Relaxed structures: Pnma Ni2Si(001) on Pnma TiSi(110)

2 cells of Ni2Si(001) on 1 of TiSi(110), with [100] along [001]; the film is strained by +1.5% and +0.6% in the plane and −0.6% along its normal. The learned potential PET-MAD placed the film on the substrate, for up to three pairs of terminations. DFT then relaxed up to 6 Å on each side of the interface, with the rest of the substrate held and the rest of the film rigid, and the same atoms of each slab alone.

The interface (32 Ni, 32 Si and 16 Ti atoms), relaxed in r2SCAN+rVV10:
80
Lattice="4.9881 0 0 0 7.4433 0 0 0 40.32" pbc="T T F"
Ti 1.946 5.649 7.381
Si 4.44 4.837 7.453
Si 1.782 0.673 7.677
Ti 4.365 7.326 8.331
Ti 0.637 2.788 8.758
Si 3.182 2.088 8.928
Si 0.682 5.229 9.441
Ti 3.116 4.489 9.815
Ti 1.85 7.371 10.259
Si 4.242 6.614 10.723
Si 1.804 2.362 10.956
Ti 4.354 1.622 11.361
Ti 0.635 4.475 11.867
Si 3.214 3.738 12.264
Si 0.722 6.939 12.534
Ti 3.133 6.191 12.951
Ti 1.855 1.627 13.421
Si 4.268 0.865 13.849
Si 1.775 4.106 14.096
Ti 4.353 3.345 14.53
Ti 0.624 6.206 15.044
Si 3.173 5.482 15.42
Si 0.74 1.221 15.696
Ti 3.134 0.476 16.188
Ti 1.927 3.337 16.468
Si 4.376 2.615 17.003
Si 1.716 5.733 17.399
Ti 4.277 5.042 17.642
Ti 0.618 0.518 18.155
Si 3.09 7.086 18.729
Si 1.174 3.658 18.792
Ti 3.213 2.138 19.142
Ni 0.844 5.812 19.791
Ni 0.728 2.09 20.261
Si 4.45 4.021 20.506
Si 4.583 0.206 20.593
Ni 2.208 0.201 20.825
Ni 2.192 3.944 20.925
Ni 3.849 5.819 21.732
Ni 3.847 2.092 21.797
Si 1.556 5.811 22.093
Si 1.685 2.08 22.253
Ni 0.339 0.234 22.799
Ni 0.312 3.942 22.758
Ni 2.813 0.205 23.392
Ni 2.804 3.948 23.418
Si 4.084 5.796 24.014
Si 4.058 2.075 24.057
Ni 1.334 2.077 24.442
Ni 1.361 5.799 24.381
Ni 4.639 3.943 25.249
Ni 4.636 0.203 25.255
Si 1.934 0.215 25.608
Si 1.934 3.937 25.608
Ni 3.187 2.07 26.249
Ni 3.187 5.792 26.249
Ni 0.695 2.072 26.87
Ni 0.695 5.794 26.87
Si 4.431 0.217 27.512
Si 4.431 3.938 27.512
Ni 2.138 0.199 27.879
Ni 2.138 3.921 27.879
Ni 3.812 2.071 28.708
Ni 3.812 5.793 28.708
Si 1.524 2.065 29.1
Si 1.524 5.787 29.1
Ni 0.262 0.207 29.722
Ni 0.262 3.929 29.722
Ni 2.745 0.205 30.289
Ni 2.745 3.927 30.289
Si 4.036 2.068 30.958
Si 4.036 5.79 30.958
Ni 1.267 2.068 31.388
Ni 1.267 5.789 31.388
Ni 4.651 0.207 32.176
Ni 4.651 3.929 32.176
Si 1.992 0.208 32.551
Si 1.992 3.93 32.551
Ni 3.173 2.069 32.998
Ni 3.173 5.791 32.998

The strained slab of Pnma Ni2Si(001) alone (32 Ni and 16 Si atoms), relaxed in r2SCAN+rVV10:
48
Lattice="4.9881 0 0 0 7.4433 0 0 0 25.92" pbc="T T F"
Ni 0.745 2.043 6.52
Ni 0.745 5.767 6.52
Si 4.532 0.183 6.937
Si 4.535 3.905 6.937
Ni 2.23 0.183 7.34
Ni 2.23 3.905 7.339
Ni 3.836 2.045 8.139
Ni 3.836 5.766 8.139
Si 1.612 2.044 8.553
Si 1.612 5.766 8.553
Ni 0.313 0.184 9.208
Ni 0.313 3.905 9.208
Ni 2.82 0.184 9.804
Ni 2.82 3.905 9.804
Si 4.101 2.044 10.413
Si 4.101 5.766 10.413
Ni 1.381 2.045 10.804
Ni 1.382 5.767 10.804
Ni 4.672 0.182 11.653
Ni 4.672 3.904 11.653
Si 1.969 0.185 12.005
Si 1.969 3.906 12.005
Ni 3.222 2.04 12.646
Ni 3.222 5.761 12.646
Ni 0.73 2.042 13.268
Ni 0.73 5.764 13.268
Si 4.466 0.186 13.909
Si 4.466 3.908 13.909
Ni 2.173 0.169 14.276
Ni 2.173 3.89 14.276
Ni 3.847 2.041 15.105
Ni 3.847 5.763 15.105
Si 1.559 2.035 15.497
Si 1.559 5.756 15.497
Ni 0.297 0.177 16.119
Ni 0.297 3.898 16.119
Ni 2.78 0.175 16.686
Ni 2.78 3.897 16.686
Si 4.071 2.038 17.356
Si 4.071 5.759 17.356
Ni 1.302 2.037 17.785
Ni 1.302 5.759 17.785
Ni 4.686 0.176 18.573
Ni 4.686 3.898 18.573
Si 2.027 0.178 18.948
Si 2.027 3.9 18.948
Ni 3.208 2.039 19.395
Ni 3.208 5.761 19.395

The interface (32 Ni, 32 Si and 16 Ti atoms), relaxed in r2SCAN+rVV10:
80
Lattice="4.9881 0 0 0 7.4433 0 0 0 40.32" pbc="T T F"
Ti 1.946 5.649 7.379
Si 4.44 4.837 7.45
Si 1.782 0.673 7.675
Ti 4.365 7.326 8.329
Ti 0.637 2.788 8.755
Si 3.182 2.088 8.925
Si 0.682 5.229 9.438
Ti 3.116 4.489 9.812
Ti 1.85 7.371 10.257
Si 4.242 6.614 10.72
Si 1.804 2.362 10.954
Ti 4.354 1.622 11.358
Ti 0.635 4.475 11.864
Si 3.214 3.738 12.261
Si 0.722 6.939 12.531
Ti 3.133 6.191 12.948
Ti 1.855 1.627 13.419
Si 4.275 0.883 13.829
Si 1.781 4.085 14.131
Ti 4.354 3.343 14.531
Ti 0.624 6.222 14.98
Si 3.21 5.473 15.43
Si 0.725 1.247 15.7
Ti 3.134 0.509 16.107
Ti 1.882 3.384 16.61
Si 4.314 2.643 16.995
Si 1.733 5.86 17.245
Ti 4.337 5.073 17.72
Ti 0.61 0.58 18.198
Si 3.169 7.183 18.546
Si 0.709 3.158 18.933
Ti 3.122 2.248 19.163
Ni 2.064 5.042 19.332
Ni 1.946 0.225 20.335
Si 4.029 4.273 20.424
Si 4.356 0.276 20.563
Ni 0.512 2.228 21.006
Ni 0.519 5.845 21.204
Ni 3.025 2.123 21.747
Ni 3.037 5.909 21.79
Si 1.77 4.019 22.146
Si 1.744 0.296 22.519
Ni 4.464 3.997 22.671
Ni 4.467 0.306 22.811
Ni 1.178 2.216 23.552
Ni 1.196 5.817 23.602
Si 3.909 2.177 23.967
Si 3.916 5.847 23.953
Ni 2.647 0.301 24.62
Ni 2.633 4.008 24.551
Ni 0.159 0.288 25.228
Ni 0.138 4.007 25.207
Si 1.396 2.143 25.847
Si 1.396 5.865 25.847
Ni 3.686 2.16 26.215
Ni 3.686 5.882 26.215
Ni 2.01 0.297 27.054
Ni 2.01 4.019 27.054
Si 4.301 0.314 27.422
Si 4.301 4.036 27.422
Ni 0.565 2.169 28.063
Ni 0.565 5.891 28.063
Ni 3.057 2.169 28.642
Ni 3.057 5.891 28.642
Si 1.835 0.309 29.349
Si 1.835 4.031 29.349
Ni 4.496 0.31 29.67
Ni 4.496 4.032 29.67
Ni 1.2 2.171 30.496
Ni 1.2 5.892 30.496
Si 3.837 2.171 30.832
Si 3.837 5.893 30.832
Ni 2.596 0.31 31.682
Ni 2.596 4.032 31.682
Ni 0.149 0.31 32.068
Ni 0.149 4.032 32.068
Si 1.377 2.171 32.778
Si 1.377 5.893 32.778
Ni 3.741 2.17 32.986
Ni 3.741 5.892 32.986

The strained slab of Pnma Ni2Si(001) alone (32 Ni and 16 Si atoms), relaxed in r2SCAN+rVV10:
48
Lattice="4.9881 0 0 0 7.4433 0 0 0 25.92" pbc="T T F"
Ni 1.995 0.288 6.587
Ni 1.995 4.01 6.587
Si 4.332 0.288 6.824
Si 4.332 4.01 6.824
Ni 0.58 2.149 7.486
Ni 0.58 5.871 7.486
Ni 3.119 2.149 7.91
Ni 3.119 5.87 7.91
Si 1.829 0.288 8.74
Si 1.829 4.01 8.74
Ni 4.485 0.288 9.104
Ni 4.485 4.01 9.104
Ni 1.177 2.149 9.903
Ni 1.177 5.87 9.903
Si 3.861 2.149 10.258
Si 3.861 5.871 10.258
Ni 2.63 0.29 10.918
Ni 2.63 4.011 10.918
Ni 0.139 0.287 11.548
Ni 0.139 4.009 11.548
Si 1.382 2.143 12.174
Si 1.382 5.865 12.174
Ni 3.672 2.16 12.542
Ni 3.672 5.882 12.542
Ni 1.996 0.297 13.381
Ni 1.996 4.019 13.381
Si 4.287 0.314 13.749
Si 4.287 4.036 13.749
Ni 0.551 2.169 14.389
Ni 0.551 5.891 14.389
Ni 3.043 2.169 14.969
Ni 3.043 5.891 14.969
Si 1.821 0.309 15.676
Si 1.821 4.031 15.676
Ni 4.482 0.31 15.997
Ni 4.482 4.032 15.997
Ni 1.186 2.171 16.823
Ni 1.186 5.892 16.823
Si 3.823 2.171 17.159
Si 3.823 5.893 17.159
Ni 2.582 0.31 18.009
Ni 2.582 4.032 18.009
Ni 0.135 0.31 18.395
Ni 0.135 4.032 18.395
Si 1.363 2.171 19.105
Si 1.363 5.893 19.105
Ni 3.727 2.17 19.312
Ni 3.727 5.892 19.312

The interface (32 Ni, 32 Si and 16 Ti atoms), relaxed in r2SCAN+rVV10:
80
Lattice="4.9881 0 0 0 7.4433 0 0 0 40.32" pbc="T T F"
Si 1.836 0.611 7.186
Ti 4.349 0.014 7.803
Ti 0.602 2.746 8.304
Si 3.133 2.145 8.387
Si 0.633 5.261 8.657
Ti 3.092 4.509 9.315
Ti 1.853 7.362 9.714
Si 4.268 6.593 10.134
Si 1.816 2.371 10.438
Ti 4.36 1.622 10.812
Ti 0.645 4.509 11.253
Si 3.232 3.751 11.72
Si 0.725 6.955 11.986
Ti 3.129 6.202 12.406
Ti 1.855 1.627 12.858
Si 4.266 0.879 13.275
Si 1.772 4.101 13.554
Ti 4.349 3.353 13.971
Ti 0.632 6.226 14.437
Si 3.212 5.477 14.862
Si 0.719 1.238 15.154
Ti 3.142 0.479 15.595
Ti 1.845 3.394 16.003
Si 4.243 2.633 16.4
Si 1.775 5.874 16.706
Ti 4.33 5.111 17.148
Ti 0.626 0.504 17.664
Si 0.651 2.982 18.224
Si 3.14 7.193 18.183
Ti 3.089 2.224 18.607
Ti 1.796 5.054 19.073
Si 4.263 4.552 19.641
Ni 4.596 6.849 20.003
Ni 0.195 2.608 20.333
Si 1.883 7.179 20.501
Si 2.365 3.222 20.807
Ni 3.346 1.26 21.355
Ni 3.138 5.309 21.43
Ni 0.696 4.949 21.663
Ni 0.905 1.245 22.084
Si 4.557 3.156 22.541
Si 4.57 6.897 22.476
Ni 2.286 3.243 23.001
Ni 2.257 6.933 22.977
Ni 3.994 1.329 23.796
Ni 4.006 5.067 23.762
Si 1.655 5.097 24.109
Si 1.754 1.358 24.202
Ni 0.447 3.222 24.781
Ni 0.434 6.946 24.777
Ni 2.945 3.227 25.435
Ni 2.942 6.931 25.426
Si 4.191 1.359 26.049
Si 4.191 5.08 26.049
Ni 1.494 1.376 26.417
Ni 1.494 5.097 26.417
Ni 4.805 3.234 27.256
Ni 4.805 6.955 27.256
Si 2.108 3.251 27.624
Si 2.108 6.973 27.624
Ni 3.361 1.385 28.264
Ni 3.361 5.106 28.264
Ni 0.864 1.384 28.843
Ni 0.864 5.106 28.843
Si 4.631 3.246 29.551
Si 4.631 6.968 29.551
Ni 2.303 3.247 29.872
Ni 2.303 6.968 29.872
Ni 3.995 1.386 30.698
Ni 3.995 5.107 30.698
Si 1.644 1.387 31.034
Si 1.644 5.108 31.034
Ni 0.403 3.247 31.884
Ni 0.403 6.969 31.884
Ni 2.944 3.247 32.27
Ni 2.944 6.969 32.27
Si 4.172 1.386 32.979
Si 4.172 5.108 32.979
Ni 1.548 1.385 33.187
Ni 1.548 5.107 33.187
